Relaxed surfaces of CoAs (Pnma)

Miller indices refer to the conventional cell with roughly a = 5.3 Å, b = 3.5 Å, c = 5.8 Å. A slab's termination, or an adsorbate's site, needn't be the most stable one. Unless it was free, the lattice is the bulk crystal's, which may come from another functional.

A (010) slab (12 As and 12 Co atoms, net moment 4.5 μB), relaxed in r2SCAN:
24
Lattice="5.2173 0 0 0 5.8601 0 0 0 22.6576" pbc="T T F"
As 0.993 3.3 6.917
As 3.602 5.49 6.917
Co 0.015 1.183 7.387
Co 2.624 1.747 7.387
Co 2.546 4.119 8.701
Co 5.154 4.671 8.701
As 1.593 0.376 8.794
As 4.202 2.554 8.794
Co 5.201 1.205 10.45
Co 2.592 1.725 10.45
As 1.058 3.449 10.466
As 3.667 5.341 10.466
As 1.55 0.519 12.191
As 4.159 2.411 12.191
Co 2.625 4.135 12.208
Co 0.017 4.655 12.208
As 1.015 3.306 13.864
As 3.624 5.484 13.864
Co 0.063 1.189 13.956
Co 2.672 1.741 13.956
Co 2.594 4.113 15.27
Co 5.202 4.677 15.27
As 1.615 0.37 15.74
As 4.224 2.56 15.74

A (010) slab with H added as an adsorbate (24 As, 24 Co and 1 H atoms, net moment 7.1 μB), relaxed in r2SCAN with the first 24 atoms held:
49
Lattice="5.2173 5.8601 0 -5.2173 5.8601 0 0 0 22.6576" pbc="T T F"
As 0.993 3.3 5.667
As -1.615 5.49 5.667
As 3.602 5.49 5.667
As 0.993 9.16 5.667
Co 0.015 1.183 6.137
Co 0.015 7.043 6.137
Co -2.594 7.607 6.137
Co 2.624 7.607 6.137
As -1.015 2.554 7.544
Co -2.672 4.119 7.451
Co 2.546 4.119 7.451
Co -0.063 4.671 7.451
As -3.624 6.236 7.544
As 1.593 6.236 7.544
As -1.015 8.414 7.544
Co -0.063 10.531 7.451
Co -0.017 1.205 9.2
As 1.058 3.449 9.216
As -1.55 5.341 9.216
As 3.667 5.341 9.216
Co -0.017 7.065 9.2
Co -2.625 7.585 9.2
Co 2.592 7.585 9.2
As 1.058 9.309 9.216
As -1.045 2.414 10.948
Co 2.618 4.132 10.923
Co 0.027 4.662 10.911
As 1.539 6.385 10.932
As -1.067 8.267 10.946
Co -2.587 4.134 10.973
As -3.667 6.363 10.953
Co -0.006 10.512 10.976
As 1.046 3.349 12.588
As 3.578 5.469 12.635
As 1.013 9.171 12.629
Co 0.042 1.21 12.733
As -1.535 5.434 12.672
Co 0.058 7.036 12.718
Co -2.556 7.582 12.698
Co 2.655 7.606 12.663
Co -0.042 10.543 14.025
Co -2.61 4.081 14.062
Co 2.529 4.151 14.132
Co 0.054 4.583 14.143
As -1.031 2.476 14.537
As -3.609 6.228 14.472
As 1.606 6.305 14.492
As -1.057 8.438 14.491
H 1.135 3.837 15.055

A (010) slab with S added as an adsorbate (24 As, 24 Co and 1 S atoms, net moment 7.6 μB), relaxed in r2SCAN with the first 24 atoms held:
49
Lattice="5.2173 5.8601 0 -5.2173 5.8601 0 0 0 22.6576" pbc="T T F"
As 0.993 3.3 5.667
As -1.615 5.49 5.667
As 3.602 5.49 5.667
As 0.993 9.16 5.667
Co 0.015 1.183 6.137
Co 0.015 7.043 6.137
Co -2.594 7.607 6.137
Co 2.624 7.607 6.137
As -1.015 2.554 7.544
Co -2.672 4.119 7.451
Co 2.546 4.119 7.451
Co -0.063 4.671 7.451
As -3.624 6.236 7.544
As 1.593 6.236 7.544
As -1.015 8.414 7.544
Co -0.063 10.531 7.451
Co -0.017 1.205 9.2
As 1.058 3.449 9.216
As -1.55 5.341 9.216
As 3.667 5.341 9.216
Co -0.017 7.065 9.2
Co -2.625 7.585 9.2
Co 2.592 7.585 9.2
As 1.058 9.309 9.216
Co 2.621 4.128 10.909
Co 0.016 4.641 10.945
As -3.68 6.361 10.945
As 1.525 6.363 10.912
As -1.054 8.271 10.944
As -1.021 2.407 10.956
Co -2.585 4.117 10.95
Co 0.004 10.512 11.004
As 1.092 3.348 12.588
As -1.579 5.419 12.642
Co 2.637 7.586 12.56
As 3.566 5.454 12.67
Co 0.052 7.028 12.677
Co -2.551 7.551 12.668
As 1.027 9.171 12.65
Co 0.043 1.206 12.803
Co -2.57 4.06 14.13
Co 0.062 4.704 14.062
Co -0.048 10.516 14.066
Co 2.507 4.109 14.221
As -3.591 6.204 14.45
As 1.613 6.376 14.454
As -1.056 8.409 14.528
As -0.905 2.497 14.593
S 0.989 3.655 15.701
